Relaxed structures: In0.8125Al0.125Ga0.0625As/In0.125Al0.875As0.25Sb0.75 on In0.875Al0.125As(001)

Each layer is strained to the substrate's lattice, and an alloy is one quasirandom cell.

Bulk In0.125Al0.875As0.25Sb0.75, strained in its (001) plane (14 Al, 4 As, 2 In and 12 Sb atoms), relaxed in r2SCAN+rVV10:
32
Lattice="8.5334 0 0 0 8.5334 0 0 0 12.2578" pbc="T T T"
Al 4.309 4.261 0.743
In 8.495 4.277 0.709
Al 4.282 8.531 0.937
Al 8.524 8.52 0.927
As 2.122 8.469 2.247
As 6.419 0.02 2.325
Sb 2.201 4.336 2.325
Sb 6.337 4.242 2.417
Al 2.137 6.544 3.784
Al 6.398 6.525 3.763
In 2.053 2.017 3.884
Al 6.486 2.006 3.855
Sb 8.518 6.442 5.341
Sb 4.282 6.473 5.348
Sb 4.368 2.081 5.429
As 8.415 2.072 5.414
Al 8.5 4.166 6.776
Al 8.417 0.078 6.902
Al 4.278 4.291 6.867
Al 4.384 8.524 7.002
Sb 2.122 0.014 8.369
As 6.415 0.008 8.398
Sb 2.103 4.247 8.394
Sb 6.415 4.264 8.429
Al 6.386 2.001 9.878
Al 2.135 6.428 9.94
Al 6.402 6.536 9.854
Al 2.151 2.101 9.967
Sb 8.513 1.983 11.45
Sb 8.505 6.551 11.43
Sb 4.293 2.071 11.523
Sb 4.302 6.454 11.5

A superlattice of the two layers (24 Al, 31 As, 1 Ga, 23 In and 17 Sb atoms), relaxed in r2SCAN:
96
Lattice="8.5334 0 0 0 8.5334 0 0 0 36.2925" pbc="T T T"
In 8.491 4.224 0.628
In 8.49 0.036 0.716
Al 4.295 4.305 0.765
In 4.289 8.497 0.849
As 2.194 4.242 2.094
As 2.088 0.029 2.25
As 6.329 4.375 2.207
As 6.43 8.432 2.355
In 6.388 2.167 3.713
In 2.112 6.367 3.675
Al 6.405 6.374 3.709
In 2.138 2.172 3.753
As 4.354 6.392 5.104
As 8.431 6.377 5.134
As 4.284 2.138 5.271
As 8.509 2.146 5.261
In 4.302 4.318 6.73
In 8.491 4.304 6.747
In 4.299 8.479 6.728
In 8.489 8.487 6.744
As 2.134 4.277 8.206
As 2.141 8.522 8.239
As 6.393 4.366 8.323
As 6.379 8.425 8.354
In 6.381 2.15 9.765
In 2.154 2.156 9.763
In 2.149 6.378 9.76
Ga 6.379 6.37 9.766
As 4.363 6.28 11.228
As 8.431 6.384 11.155
As 8.525 2.14 11.272
As 4.278 2.251 11.343
In 4.304 8.497 12.67
In 8.486 8.489 12.726
Al 4.305 4.302 12.752
In 8.495 4.303 12.769
As 2.243 4.293 14.149
As 2.155 8.506 14.148
As 6.289 4.366 14.273
As 6.365 8.434 14.278
In 2.181 2.111 15.66
In 6.361 2.115 15.708
In 2.189 6.42 15.72
Al 6.354 6.423 15.699
As 8.425 6.524 17.058
As 0.017 2.012 17.159
As 4.389 6.431 17.239
As 4.258 2.096 17.301
Al 4.303 4.267 18.514
In 8.51 4.299 18.467
Al 8.51 8.502 18.569
Al 4.299 8.524 18.658
As 2.108 8.447 19.921
As 6.438 0.022 20.03
Sb 2.205 4.354 20.084
Sb 6.343 4.237 20.162
Al 6.405 6.534 21.482
Al 2.134 6.566 21.514
In 2.05 1.993 21.578
Al 6.497 1.993 21.58
Sb 4.365 2.075 23.14
As 8.427 2.066 23.136
Sb 8.518 6.447 23.069
Sb 4.287 6.479 23.07
Al 8.507 4.165 24.496
Al 8.422 0.079 24.629
Al 4.279 4.289 24.584
Al 4.385 8.527 24.727
Sb 2.124 0.015 26.099
As 6.418 0.011 26.119
Sb 2.104 4.25 26.121
Sb 6.42 4.265 26.149
Al 6.393 1.999 27.599
Al 6.408 6.542 27.579
Al 2.149 2.101 27.696
Al 2.133 6.43 27.672
Sb 8.512 1.973 29.186
Sb 4.3 2.07 29.236
Sb 4.306 6.461 29.222
Sb 8.504 6.565 29.172
Al 4.323 4.26 30.706
In 8.479 4.276 30.69
Al 4.281 0.006 30.919
Al 8.527 8.526 30.951
As 6.394 0.027 32.338
Sb 2.211 4.328 32.266
As 2.147 8.493 32.264
Sb 6.325 4.242 32.408
Al 2.178 6.516 33.737
Al 6.36 6.523 33.768
Al 6.462 2.016 33.874
In 2.085 2.061 33.901
Sb 0.011 6.441 35.23
As 8.419 2.087 35.363
Sb 4.258 6.367 35.373
Sb 4.378 2.173 35.499
